Relaxed structures: amorphous SiO2/HfO2 with an oxide layer of 75% Ge and 25% Ho

Each slab has the added oxide between SiO2 below and HfO2 above. Learned potentials melted, quenched and relaxed it. DFT then relaxed only its middle, for up to 12 steps.

A slab (Ge6Hf24Ho2O111Si24), relaxed in r2SCAN:
167
Lattice="10.5 0 0 0 10.5 0 0 0 29" pbc="T T F"
O 2.17 0.05 5.198
O 4.675 0.869 5.223
O 9.89 1.242 5.157
O 7.197 1.579 5.4
O 4.207 8.718 5.559
O 5.341 3.475 5.678
Si 3.661 10.243 5.828
Si 0.76 0.581 5.851
Si 5.706 1.906 5.943
O 4.379 6.017 5.937
O 2.787 3.875 6.04
Si 8.631 1.666 6.15
Si 4.265 4.461 6.392
Si 4.683 7.5 6.55
O 0.191 9.733 6.557
O 8.65 3.185 6.739
O 0.354 4.46 6.708
O 1.183 1.843 6.776
O 6.298 7.531 6.811
Si 1.56 3.396 6.987
O 8.454 5.859 7.114
Si 9.352 4.511 7.343
O 8.646 0.603 7.393
O 3.704 10.429 7.453
O 5.608 1.663 7.56
Si 7.62 7.162 7.698
O 8.622 8.437 7.696
Si 9.533 9.768 7.7
O 3.813 7.754 7.906
O 4.452 4.374 8.016
Si 4.726 0.668 8.483
O 2.054 3.38 8.532
O 9.582 4.357 8.939
Si 3.244 4.328 9.115
O 10.305 9.568 9.14
O 2.612 5.812 9.205
O 7.027 6.787 9.17
O 5.755 10.114 9.153
Si 3.273 7.269 9.314
O 10.365 6.875 9.498
O 3.76 1.209 9.685
O 2.101 8.292 9.706
Si 0.491 8.322 9.949
Si 10.042 5.409 10.134
O 4.555 7.216 10.307
O 3.904 3.927 10.497
Si 6.159 7.145 10.494
Si 5.937 9.982 10.761
O 0.792 4.855 11.041
O 6.704 8.597 11.018
Si 3.352 0.598 11.153
O 6.685 0.801 11.289
O 8.908 5.631 11.258
O 1.905 10.459 11.401
O 4.47 9.963 11.458
O 0.332 8.472 11.557
O 6.428 6.056 11.659
Ge 3.992 3.399 12.146
O 5.757 3.211 12.223
O 3.415 1.773 12.252
Si 7.853 5.935 12.429
Si 6.62 1.851 12.513
Si 1.329 9.381 12.483
Si 1.105 4.667 12.623
O 8.193 2.134 12.747
O 2.697 4.391 12.857
O 2.585 8.466 13.075
O 0.14 3.476 13.197
O 8.089 7.269 13.314
O 7.948 4.755 13.517
O 0.724 5.997 13.532
O 5.423 8.111 13.54
Ge 8.969 3.375 13.654
O 0.553 9.99 13.717
O 5.934 1.123 13.799
Ge 3.819 8.045 14.196
Ge 7.042 8.263 14.304
O 4.293 3.073 14.546
O 8.001 9.659 14.544
O 3.455 0.5 14.789
Si 4.721 1.562 14.759
O 3.173 6.472 14.804
Ge 1.383 6.303 15.122
O 8.779 3.001 15.339
Ho 9.922 9.711 15.38
Ho 4.101 4.668 15.924
O 0.726 7.757 15.941
O 4.03 8.608 15.865
O 6.747 7.741 15.954
O 1.41 4.835 16.074
O 0.117 1.214 16.204
O 5.178 1.129 16.347
O 6.118 4.859 16.347
Ge 3.839 10.275 16.369
Si 9.254 2.06 16.515
O 8.226 0.927 17.054
O 2.449 10.266 17.471
Hf 5.953 7.909 17.686
O 9.736 2.998 17.806
O 4.338 3.53 17.805
O 10.013 6.214 17.946
O 4.628 6.354 17.876
O 10.318 9.684 17.891
O 4.874 9.762 17.887
O 1.876 2.802 17.97
O 2.051 6.319 18.011
Hf 0.929 4.596 18.14
Hf 0.742 7.84 18.09
Hf 6.409 0.83 18.18
Hf 0.992 1.051 18.162
O 6.92 2.778 18.261
Hf 6.1 4.651 18.259
O 7.296 9.36 18.474
O 7.16 6.603 18.57
Hf 3.429 2.916 19.448
Hf 8.933 9.913 19.445
Hf 8.567 2.804 19.534
Hf 8.806 6.132 19.546
Hf 3.465 6.39 19.501
O 2.223 8.307 19.465
Hf 3.563 9.855 19.511
O 2.372 1.019 19.711
O 2.294 4.596 19.717
O 7.672 0.986 19.834
O 4.936 1.114 19.765
O 10.184 1.105 19.795
O 7.614 4.53 19.824
O 10.14 4.502 19.9
O 9.869 8.029 19.859
O 4.809 8.096 19.931
O 4.825 4.672 20
O 3.743 2.833 21.593
O 8.994 2.826 21.589
O 3.736 6.342 21.597
O 8.988 6.336 21.59
O 3.734 9.839 21.594
O 8.984 9.837 21.587
O 1.021 2.834 21.781
O 6.271 2.834 21.781
O 1.014 6.336 21.788
O 6.263 6.337 21.791
O 1.012 9.837 21.788
O 6.262 9.835 21.789
Hf 5.149 1.086 22.076
Hf 10.4 1.086 22.073
Hf 5.154 4.583 22.077
Hf 10.405 4.582 22.072
Hf 5.147 8.088 22.082
Hf 10.399 8.087 22.074
Hf 2.487 2.834 23.175
Hf 7.738 2.831 23.172
Hf 2.485 6.336 23.179
Hf 7.738 6.334 23.174
Hf 2.483 9.837 23.178
Hf 7.735 9.835 23.174
O 9.028 1.081 23.547
O 3.781 4.585 23.546
O 9.032 4.58 23.54
O 9.028 8.086 23.544
O 1.335 1.089 23.603
O 3.778 1.087 23.55
O 6.588 1.087 23.602
O 1.341 4.583 23.601
O 6.593 4.582 23.602
O 1.336 8.087 23.601
O 3.776 8.091 23.554
O 6.588 8.085 23.604

A slab (Ge6Hf24Ho2O111Si24), relaxed in r2SCAN:
167
Lattice="10.5 0 0 0 10.5 0 0 0 29" pbc="T T F"
O 2.688 8.373 5.131
O 8.114 7.74 5.229
O 5.634 8.903 5.171
O 8.917 5.226 5.464
O 0.233 7.231 5.453
O 9.83 2.774 5.676
O 2.514 5.866 5.801
Si 4.132 8.754 5.833
O 7.098 3.295 5.88
Si 9.237 6.753 5.891
O 1.936 1.716 5.952
Si 1.753 7.309 5.979
Si 7.04 8.724 5.975
O 4.581 2.198 6.141
O 4.945 4.82 6.122
Si 8.638 3.799 6.177
O 7.721 10.191 6.194
O 3.812 10.216 6.441
O 10.269 0.332 6.548
Si 0.407 1.832 6.503
Si 5.612 3.394 6.545
Si 3.354 1.25 6.653
Si 3.883 5.871 6.697
O 4.424 7.41 6.721
Si 8.854 0.055 7.307
O 9.16 6.843 7.514
O 6.888 8.104 7.497
O 1.863 7.658 7.598
O 8.757 3.938 7.804
O 0.353 2.418 8.041
O 5.71 3.415 8.149
O 3.043 1.366 8.221
O 8.46 1.379 8.157
O 3.432 5.638 8.252
Si 8.254 7.881 8.369
O 9.001 9.326 8.351
Si 9.342 2.672 8.635
Si 2.546 6.866 8.876
O 3.553 7.964 9.603
Si 5.367 3.228 9.709
Si 2.951 1.512 9.812
O 7.912 7.356 9.819
O 3.807 2.886 10.036
O 1.412 6.544 9.989
O 9.512 2.713 10.242
O 3.465 0.071 10.408
O 1.482 1.694 10.429
O 6.093 1.944 10.423
O 5.989 4.554 10.406
Si 3.54 9.018 10.84
Si 0.318 2.483 11.231
Si 1.015 7.316 11.363
Si 8.394 7.313 11.361
O 9.969 7.783 11.373
O 0.824 3.987 11.548
O 2.16 8.511 11.668
O 8.289 5.738 11.8
O 4.836 8.919 11.826
Ge 6.829 4.754 11.93
Si 5.935 1.867 12.046
O 7.46 8.38 12.154
O 3.499 4.928 12.351
O 6.612 0.409 12.489
O 10.489 1.645 12.562
O 6.947 3.103 12.628
O 1.229 6.427 12.697
Si 6.2 9.274 12.674
O 4.526 2.03 12.757
Ge 1.803 4.723 12.777
O 5.901 5.899 12.829
Ge 4.434 5.595 13.699
O 0.917 9.876 13.674
Si 0.084 0.739 13.944
O 3.709 7.056 14.23
Hf 2.054 8.287 14.196
O 1.878 3.946 14.27
O 6.033 9.215 14.268
O 9.116 0.627 14.576
Ho 3.325 2.327 14.631
Ho 7.033 0.932 14.815
O 4.713 4.23 14.956
O 1.031 1.543 15.055
O 0.779 7.299 15.146
O 4.742 0.801 15.22
O 6.688 5.909 15.225
O 2.835 9.087 15.82
Ge 6.239 4.381 15.933
O 9.051 6.49 15.981
O 6.972 2.817 16.091
Hf 4.839 9.566 16.057
Si 0.114 6.512 16.364
O 0.812 5.109 16.704
Ge 7.457 6.753 16.662
O 6.723 0.123 16.802
O 2.849 2.18 16.873
O 6.296 8.099 16.87
Hf 0.78 1.974 17.004
O 6.797 5.227 17.505
O 0.512 7.397 17.736
O 9.539 2.729 17.829
O 0.987 0.263 17.932
O 3.922 10.001 17.875
O 3.738 4.341 18.038
Hf 7.593 1.774 18.114
O 3.146 7.197 18.053
O 8.825 0.072 18.189
O 8.245 7.374 18.248
Hf 2.07 8.988 18.168
Si 3.143 2.883 18.335
Hf 1.998 5.478 18.38
Hf 7.231 9.232 18.467
O 1.523 3.333 18.577
O 6.378 3.131 18.912
O 6.407 0.54 19.247
Ge 6.783 4.738 19.274
O 3.625 1.865 19.491
O 0.268 5.456 19.575
Hf 9.748 7.253 19.618
O 5.644 8.695 19.616
Hf 4.574 0.051 19.712
O 0.537 8.852 19.699
Hf 10.031 0.158 19.793
Hf 10.105 3.412 19.795
Hf 4.305 7.14 19.764
O 5.668 5.799 19.941
O 8.313 5.147 20.037
O 8.528 1.973 20.072
O 3.079 9.008 20.075
O 2.857 5.73 20.207
O 8.472 8.969 20.184
O 0.578 1.78 20.267
O 4.254 0.19 21.811
O 9.503 0.192 21.81
O 4.249 3.7 21.808
O 9.5 3.692 21.811
O 4.255 7.192 21.808
O 9.504 7.195 21.808
O 1.727 0.194 22.006
O 6.977 0.192 22.002
O 1.724 3.693 22.006
O 6.974 3.693 22.005
O 1.73 7.195 22
O 6.979 7.195 22.007
Hf 2.84 1.944 22.295
Hf 8.091 1.944 22.294
Hf 2.843 5.444 22.292
Hf 8.091 5.444 22.294
Hf 2.846 8.944 22.294
Hf 8.095 8.944 22.295
Hf 0.258 0.191 23.394
Hf 5.511 0.192 23.392
Hf 0.254 3.692 23.394
Hf 5.503 3.694 23.392
Hf 0.261 7.193 23.39
Hf 5.508 7.193 23.394
O 1.404 1.942 23.821
O 4.214 1.949 23.763
O 6.654 1.942 23.817
O 9.463 1.944 23.767
O 1.404 5.444 23.815
O 4.211 5.446 23.769
O 6.653 5.442 23.819
O 9.464 5.446 23.765
O 1.411 8.942 23.817
O 4.219 8.943 23.768
O 6.66 8.945 23.82
O 9.47 8.945 23.768

A slab (Ge6Hf24Ho2O111Si24), relaxed in r2SCAN:
167
Lattice="10.5 0 0 0 10.5 0 0 0 29" pbc="T T F"
O 8.064 9.692 5.083
O 6.904 7.275 5.324
O 8.141 2.042 5.524
O 1.685 6.778 5.594
O 9.667 7.594 5.599
O 1.143 9.414 5.588
O 4.306 6.373 5.721
Si 8.178 8.204 5.788
O 1.596 1.596 5.902
O 2.412 4.269 5.962
Si 8.206 0.493 6.078
Si 0.683 7.931 6.122
Si 2.838 5.842 6.248
O 10.346 3.455 6.277
Si 5.647 7.048 6.377
Si 0.858 0.258 6.47
Si 1.409 3.101 6.535
O 9.749 0.4 6.592
Si 8.802 3.103 6.601
O 8.108 4.556 6.776
O 5.395 8.51 7.106
O 6.993 0.261 7.173
O 7.948 8.412 7.409
O 6.148 6.028 7.525
O 2.857 6.079 7.842
O 0.767 7.976 7.752
Si 6.639 9.309 7.841
O 8.52 2.298 7.998
O 1.36 10.481 7.993
O 1.627 2.932 8.122
Si 7.375 5.182 8.093
Si 0.899 9.18 8.843
O 6.852 3.969 9.027
O 8.408 6.063 8.983
Si 7.616 2.592 9.324
O 6.304 9.077 9.347
O 9.853 9.394 9.371
Si 2.458 2.758 9.485
Si 3.143 5.823 9.499
O 6.464 1.498 9.552
O 3.851 1.915 9.588
O 2.826 4.274 9.89
O 4.658 6.17 10.047
O 1.853 9.123 10.126
O 1.382 1.887 10.328
Si 5.129 1.476 10.475
O 2.188 6.685 10.495
Si 8.5 6.241 10.595
O 8.459 2.755 10.715
Si 9.163 9.359 10.838
Si 6.2 9.351 10.914
O 8.907 7.735 11.031
O 9.572 5.105 11.132
O 5.035 10.466 11.074
O 7.056 5.836 11.226
O 7.686 9.919 11.251
Si 5.531 6.413 11.428
Si 2.042 8.064 11.373
O 10.048 0.106 11.504
Si 0.654 1.245 11.581
O 5.798 8.01 11.676
O 5.371 2.379 11.794
Si 9.216 3.676 11.808
O 0.641 8.032 12.22
O 10.465 2.659 12.275
O 3.151 8.565 12.384
O 4.881 5.749 12.733
O 1.697 0.876 12.756
Si 5.816 1.883 13.289
O 2.656 3.802 13.338
O 8.561 4.05 13.26
O 7.365 1.399 13.458
Si 10.469 8.082 13.711
O 9.354 9.253 13.759
O 9.788 6.572 13.87
O 4.949 0.699 13.968
Hf 1.344 2.512 14.049
Ho 3.169 10.003 13.975
O 5.542 3.22 14.22
Hf 4.044 4.77 14.244
Ge 8.755 5.317 14.436
Hf 8.7 0.477 14.631
O 1.161 8.358 14.791
O 2.501 1.353 15.112
O 10.184 1.68 15.052
O 3.075 6.278 15.133
O 7.223 5.569 15.303
O 1.556 3.7 15.756
O 9.446 4.617 15.934
Ho 5.798 2.331 16.21
O 3.617 9.074 16.157
O 7.834 1.56 16.278
Hf 2.253 7.507 16.346
O 4.161 4.063 16.387
O 9.152 9.987 16.398
O 8.826 7.372 16.479
Ge 0.414 4.479 16.856
Ge 7.77 6.053 16.941
Hf 2.381 2.121 16.973
O 4.212 1.123 17.093
Hf 9.559 1.365 17.435
O 1.063 5.918 17.538
Ge 9.459 8.673 17.542
O 1.147 0.685 17.556
Ge 4.324 9.927 17.561
O 0.726 8.558 17.674
O 6.177 6.388 17.794
O 0.443 3.053 17.882
O 6.028 9.793 17.942
O 6.002 3.442 18.028
O 3.337 6.867 18.003
Hf 4.617 5.017 18.141
O 8.414 5.358 18.441
O 3.003 2.838 18.8
O 9.355 10.292 18.835
O 8.661 2.336 18.89
O 8.393 8.112 18.936
O 3.193 9.729 18.879
Hf 1.294 9.952 19.26
Hf 2.007 6.358 19.491
Hf 7.246 9.869 19.527
Hf 7.052 2.966 19.624
Hf 7.262 6.556 19.674
O 3.51 5.136 19.773
Ge 1.678 3.022 19.88
O 6.312 1.169 20.081
O 0.949 1.405 20.126
O 0.894 4.61 20.087
O 6.204 4.85 20.133
O 1.023 8.124 20.146
O 6.197 8.243 20.157
O 2.091 3 21.753
O 7.346 2.996 21.761
O 2.095 6.495 21.752
O 7.346 6.49 21.757
O 2.091 9.993 21.752
O 7.34 9.999 21.759
O 4.816 2.996 21.946
O 10.067 6.499 21.949
O 10.061 9.996 21.944
O 10.067 3 21.957
O 4.819 6.496 21.954
O 4.815 9.998 21.954
Hf 0.676 1.246 22.233
Hf 5.931 1.248 22.244
Hf 0.682 4.75 22.238
Hf 5.933 4.745 22.24
Hf 0.68 8.249 22.234
Hf 5.929 8.247 22.241
Hf 3.343 2.995 23.337
Hf 8.595 2.997 23.347
Hf 3.343 6.495 23.34
Hf 8.596 6.496 23.342
Hf 3.34 9.996 23.339
Hf 8.594 9.995 23.341
O 2.044 1.246 23.705
O 7.297 1.25 23.72
O 7.298 4.746 23.719
O 2.045 4.751 23.715
O 2.048 8.248 23.709
O 7.3 8.245 23.711
O 9.739 1.242 23.761
O 4.485 1.25 23.765
O 4.487 4.742 23.76
O 9.741 4.751 23.765
O 4.489 8.245 23.765
O 9.742 8.248 23.762

A slab (Ge6Hf24Ho2O111Si24), relaxed in r2SCAN:
167
Lattice="10.5 0 0 0 10.5 0 0 0 29" pbc="T T F"
O 3.106 8.949 5.09
O 0.48 10.253 5.119
O 5.95 8.423 5.241
O 4.925 0.256 5.571
O 8.492 9.428 5.678
O 8.967 1.576 5.819
Si 4.584 9.181 5.768
Si 1.683 9.349 5.813
O 7.892 6.78 5.916
Si 9.61 0.079 5.998
Si 7.364 8.308 6.085
O 0.907 7.991 6.207
O 6.48 2.259 6.334
O 8.209 4.13 6.51
O 10.202 5.732 6.629
Si 8.014 2.541 6.742
Si 5.309 1.259 6.775
Si 8.597 5.654 6.86
O 3.987 2.076 7.143
O 2.145 10.183 7.125
Si 0.682 6.831 7.285
O 4.511 8.769 7.362
O 10.131 0.107 7.555
O 2.105 6.207 7.657
O 7.072 8.589 7.669
O 5.833 0.377 8.038
Si 1.116 0.447 8.118
O 1.533 2.036 8.103
O 8.243 2.182 8.314
Si 3.064 2.583 8.341
Si 5.747 9.278 8.307
O 3.358 4.165 8.409
O 8.265 6.064 8.41
O 0.012 7.313 8.69
Si 2.675 5.5 8.976
Si 9.149 6.827 9.491
O 1.044 0.168 9.734
O 3.81 2.006 9.709
O 3.646 6.559 9.721
O 5.715 8.842 9.85
Si 8.015 2.03 9.92
O 1.511 5.108 9.987
O 6.51 1.463 10.224
O 8.322 7.997 10.185
O 9.15 1.013 10.547
O 9.541 5.622 10.508
Si 5.111 2.14 10.669
O 7.988 3.487 10.659
Si 10.496 0.195 10.996
O 6.784 5.978 10.963
Ge 6.743 7.822 11.018
O 5.429 3.677 11.114
Si 0.456 5.346 11.169
Si 3.562 7.039 11.252
Si 6.878 4.444 11.407
O 10.436 9.116 11.422
O 2.528 8.32 11.609
O 4.949 7.561 11.837
O 4.688 1.305 12.036
O 0.582 4.008 12.039
O 0.629 6.641 12.112
O 3.153 5.842 12.242
Si 0.991 8.194 12.214
O 0.545 0.807 12.428
O 6.951 8.86 12.406
O 2.805 2.789 13.049
O 7.194 4.342 13.027
Ho 4.962 9.463 12.96
Si 1.394 3.537 13.33
Si 4.119 1.955 13.434
O 1.026 8.486 13.822
Si 0.2 1.059 14.027
O 6.416 0.142 14.129
Hf 3.525 6.334 14.135
O 0.333 2.664 14.153
O 1.863 4.81 14.242
O 3.914 0.645 14.336
O 5.279 2.693 14.337
O 9.22 0.541 14.415
Ge 6.3 4.171 14.494
O 8.704 8.373 14.531
O 4.258 8.084 14.591
O 5.017 5.309 14.68
Ge 7.9 9.901 14.676
O 1.293 0.505 15.101
Ge 10.333 8.073 15.081
O 10.24 6.34 15.218
Ge 1.072 5.385 15.743
Hf 5.455 0.766 15.91
O 7.191 4.38 15.98
O 2.493 6.444 15.993
O 7.021 1.905 16.224
O 6.994 9.708 16.259
Ge 2.432 0.741 16.406
O 0.55 3.933 16.477
O 3.355 2.289 16.581
O 0.267 8.785 16.585
O 3.714 10.049 16.597
Ho 4.049 7.894 16.981
Si 7.156 3.21 17.148
O 4.735 5.703 17.788
O 1.495 0.475 17.912
Hf 3.743 3.946 17.92
O 5.623 0.576 18.035
O 5.736 3.251 18.024
O 9.267 5.712 18.006
O 8.523 3.113 18.054
O 8.88 0.333 18.212
Hf 10.382 4.15 18.338
O 1.936 4.919 18.329
Hf 7.088 9.649 18.327
O 5.802 8.11 18.426
Hf 10.398 9.447 18.437
O 8.612 8.395 18.795
O 3.287 7.643 18.998
O 3.509 2.666 19.42
O 0.441 7.766 19.448
O 0.171 2.551 19.58
Hf 5.28 6.517 19.563
Hf 5.396 1.632 19.725
Hf 8.755 1.664 19.737
Hf 1.954 6.424 19.734
Hf 9.012 6.65 19.662
Hf 1.958 1.278 19.774
O 7.129 5.849 20.055
O 0.264 0.026 20.184
O 7.078 0.054 20.169
O 3.636 0.261 20.218
O 7.082 2.586 20.16
O 0.088 5.287 20.195
O 3.721 5.327 20.231
O 1.893 1.293 21.831
O 5.394 1.292 21.834
O 8.894 1.294 21.834
O 1.895 6.545 21.84
O 5.394 6.54 21.837
O 8.898 6.545 21.837
O 1.897 4.017 22.029
O 5.396 4.014 22.031
O 8.897 4.017 22.034
O 1.897 9.265 22.032
O 5.397 9.264 22.029
O 8.896 9.265 22.031
Hf 0.147 5.132 22.321
Hf 3.647 5.131 22.319
Hf 7.147 5.129 22.319
Hf 0.145 10.38 22.315
Hf 3.648 10.378 22.314
Hf 7.148 10.38 22.317
Hf 1.897 2.542 23.416
Hf 5.396 2.542 23.42
Hf 8.896 2.542 23.42
Hf 1.895 7.794 23.424
Hf 5.396 7.793 23.421
Hf 8.896 7.794 23.421
O 0.146 1.247 23.787
O 3.646 1.246 23.785
O 7.147 1.246 23.791
O 0.149 3.687 23.844
O 3.646 3.688 23.844
O 7.145 3.688 23.846
O 0.145 6.499 23.795
O 3.648 6.497 23.793
O 7.147 6.497 23.79
O 0.145 8.941 23.844
O 3.647 8.939 23.845
O 7.144 8.939 23.845

A slab (Ge6Hf24Ho2O111Si24), relaxed in r2SCAN:
167
Lattice="10.5 0 0 0 10.5 0 0 0 29" pbc="T T F"
O 5.563 3.87 5.134
O 8.309 4.967 5.148
O 2.836 3.386 5.368
O 0.028 6.51 5.408
O 0.514 9.245 5.524
O 0.252 3.848 5.632
O 1.137 1.319 5.826
Si 7.028 4.199 5.836
Si 9.777 5.136 5.87
O 6.629 0.207 6.029
O 9.182 0.542 6.048
O 7.637 2.713 6.044
Si 4.324 3.213 6.01
O 4.456 1.588 6.139
Si 1.472 2.885 6.105
Si 0.607 7.782 6.238
O 4.326 9.26 6.188
Si 0.201 0.11 6.359
Si 7.81 1.194 6.544
Si 5.103 0.162 6.58
O 2.194 7.564 6.556
O 6.644 5.121 7.131
Si 3.623 8.075 7.127
O 4.559 6.758 7.34
O 4.365 4.037 7.433
O 9.522 5.233 7.457
O 10.154 7.907 7.561
O 1.792 2.909 7.696
Si 5.218 5.362 7.899
O 0.399 10.289 7.98
O 7.838 1.337 8.146
O 5.194 0.178 8.188
O 3.38 8.829 8.552
Si 10.381 8.952 8.793
Si 8.73 5.345 8.859
O 7.77 6.645 9.007
O 10.195 2.727 9.105
O 7.947 3.921 9.096
Si 8.563 2.41 9.203
Si 1.345 2.862 9.222
O 6.08 8.557 9.205
Si 4.754 9.539 9.249
O 8.832 9.12 9.292
O 4.886 5.2 9.505
Si 7.564 8.132 9.653
O 2.337 4.007 9.904
O 9.824 5.542 10.05
O 0.791 8.357 9.972
O 1.696 1.555 10.124
Si 3.804 4.479 10.521
O 8.268 1.864 10.711
O 4.442 10.089 10.688
O 4.529 3.248 11.344
O 7.584 8.125 11.264
Si 1.045 8.552 11.549
Si 1.385 1.061 11.608
Si 9.972 5.224 11.629
O 3.501 5.539 11.696
O 1.739 9.993 11.709
O 9.827 3.66 11.876
Si 9.126 2.229 12.044
O 10.37 1.184 12.104
O 0.933 5.685 12.051
O 2.327 7.783 12.197
O 10.212 8.485 12.426
O 8.88 6.008 12.536
Si 2.357 6.172 12.624
Ge 8.636 7.733 12.556
O 5.192 7.94 12.641
Ho 3.922 9.593 12.622
O 2.495 1.557 12.663
Si 4.937 3.057 12.901
O 5.6 1.55 13.183
O 8.325 2.218 13.42
O 6.008 4.125 13.465
O 3.771 3.156 14.046
O 7.852 8.227 14.012
Si 2.552 2.095 14.21
O 2.475 6.037 14.178
Ge 6.939 1.751 14.361
O 1.189 2.941 14.429
Hf 5.847 7.766 14.388
O 4.533 9.191 14.834
O 7.363 0.235 15.018
O 5.029 6.059 15.015
O 2.796 0.843 15.186
Ge 6.007 4.556 15.239
O 7.587 5.302 15.3
O 6.524 2.829 15.721
Ge 0.942 3.805 15.922
O 0.164 5.356 15.926
O 9.823 8.025 15.889
Ho 3.15 6.315 16.131
Hf 8.321 9.411 16.081
O 2.025 8.156 16.246
Hf 8.932 6.223 16.36
O 7.098 7.697 16.365
Hf 3.335 9.773 16.445
O 2.613 4.099 16.496
O 10.418 2.719 16.808
O 5.191 4.521 17.081
O 4.499 8.001 17.287
O 9.565 10.114 17.471
Hf 0.494 8.423 17.587
O 4.591 0.147 17.663
Ge 6.135 8.24 17.829
O 7.18 9.696 17.771
O 1.71 10.053 17.821
O 8.386 4.807 17.903
Hf 6.627 3.59 18.214
O 9.321 7.153 18.232
Hf 3.32 3.623 18.389
O 7.984 2.122 18.458
Hf 9.856 3.332 18.562
O 1.235 4.186 18.55
O 1.504 7.006 18.732
O 2.696 1.913 19.034
O 5.093 2.669 19.059
Hf 8.479 0.271 19.222
O 6.65 7.321 19.197
Hf 4.737 0.697 19.529
Hf 1.372 0.476 19.564
O 10.218 1.716 19.571
Hf 8.188 6.159 19.611
Ge 1.363 5.596 19.722
O 6.886 4.602 19.925
O 3.051 4.88 19.97
O 10.166 9.718 19.967
O 6.577 10.376 20.021
O 10.073 5.011 20.052
O 3.156 10.053 20.093
O 1.369 0.715 21.667
O 4.874 0.713 21.666
O 8.373 0.717 21.667
O 1.378 5.966 21.68
O 4.877 5.965 21.68
O 8.38 5.97 21.686
O 1.373 3.439 21.872
O 4.876 3.438 21.869
O 8.376 3.442 21.875
O 1.378 8.686 21.864
O 4.876 8.684 21.865
O 8.377 8.688 21.873
Hf 3.127 9.802 22.147
Hf 10.128 9.804 22.149
Hf 3.126 4.554 22.161
Hf 6.625 4.556 22.166
Hf 10.126 4.557 22.168
Hf 6.625 9.802 22.151
Hf 1.372 1.964 23.255
Hf 4.874 1.964 23.254
Hf 8.373 1.964 23.256
Hf 1.379 7.219 23.262
Hf 4.877 7.218 23.263
Hf 8.379 7.221 23.269
O 3.124 0.671 23.618
O 6.622 0.669 23.623
O 10.121 0.669 23.624
O 3.129 5.922 23.635
O 6.627 5.923 23.641
O 10.134 5.923 23.644
O 3.124 3.112 23.684
O 6.622 3.111 23.688
O 10.123 3.111 23.689
O 3.127 8.367 23.683
O 6.625 8.366 23.684
O 10.131 8.367 23.683
